Relaxed structures: GaAs0.5Sb0.5/In0.1875Al0.8125As on In0.25Ga0.75As(001)

Each layer is strained to the substrate's lattice, and an alloy is one quasirandom cell.

A superlattice of the two layers (Al20As38Ga24In4Sb10), relaxed in r2SCAN:
96
Lattice="8.1459 0 0 0 8.1459 0 0 0 35.1136" pbc="T T T"
Ga 8.075 4.047 0.716
Ga 8.141 0.021 0.777
Ga 4.156 4.076 0.785
Ga 4.077 8.145 0.808
As 2.02 0.02 2.211
As 6.125 0.01 2.204
As 6.139 4.055 2.218
Sb 2.018 4.065 2.271
Ga 6.178 6.112 3.591
Ga 6.121 2.024 3.653
Ga 1.946 6.233 3.706
Ga 2.033 1.926 3.765
As 4.11 1.984 5.122
As 8.115 2 5.122
As 8.1 6.151 5.121
Sb 4.097 6.136 5.175
Ga 8.136 4.075 6.476
Ga 8.058 0.006 6.586
Ga 4.071 3.938 6.589
Ga 4.183 0.11 6.704
As 6.158 0.052 8.137
Sb 1.995 4.025 8.15
Sb 6.14 4.044 8.148
Sb 2.01 0.035 8.161
Ga 6.116 6.236 9.583
Ga 6.208 1.933 9.707
Ga 2.045 6.102 9.708
Ga 1.912 2.029 9.828
Sb 4.1 1.992 11.263
As 8.093 1.985 11.274
Sb 8.11 6.139 11.254
Sb 4.122 6.165 11.26
Ga 8.035 3.962 12.706
Ga 8.141 0.09 12.841
Ga 4.211 4.076 12.79
Ga 4.069 0.009 12.957
Sb 2.027 4.047 14.206
As 1.993 0.045 14.316
As 6.146 0.031 14.309
As 6.146 4.036 14.266
Ga 6.204 6.093 15.644
Ga 1.929 6.175 15.703
Ga 2.049 1.993 15.82
Ga 6.109 2.046 15.755
As 4.093 2.023 17.224
As 8.136 2.119 17.172
As 8.126 6.027 17.164
Sb 4.082 6.121 17.173
In 8.124 0.002 18.697
Al 4.092 0.087 18.727
Al 4.072 3.984 18.7
Al 8.145 4.068 18.665
As 2.041 4.058 20.103
As 6.103 4.06 20.106
As 2.137 0.015 20.192
As 6.005 0.016 20.23
Al 2.089 6.094 21.535
Al 6.056 6.087 21.548
Al 2.07 2.054 21.565
Al 6.075 2.063 21.578
As 0.002 6.107 22.83
As 0.002 2.041 22.871
As 4.069 2.051 23.042
As 4.069 6.097 23.036
Al 4.072 0 24.463
In 0.001 4.085 24.474
Al 4.07 4.075 24.459
In -0.001 8.136 24.468
As 2.15 4.076 25.968
As 5.994 4.076 25.968
As 2.137 8.144 25.988
As 6.007 8.144 25.988
Al 2.085 2.052 27.366
Al 6.058 2.05 27.369
Al 2.086 6.095 27.369
Al 6.057 6.096 27.373
As 0.001 2.135 28.684
As 0.001 6.012 28.685
As 4.069 2.038 28.844
As 4.069 6.108 28.843
In 0.011 0.001 30.2
Al 0 4.073 30.201
Al 4.072 4.075 30.25
Al 4.065 8.143 30.243
As 2.027 4.075 31.646
As 6.119 4.076 31.642
As 2.127 8.142 31.74
As 6.021 8.142 31.702
Al 6.088 2.038 33.057
Al 2.057 2.057 33.085
Al 2.046 6.087 33.1
Al 6.102 6.108 33.071
As 8.131 2.021 34.432
As 4.087 2.045 34.499
As 4.089 6.103 34.498
As 8.133 6.12 34.472
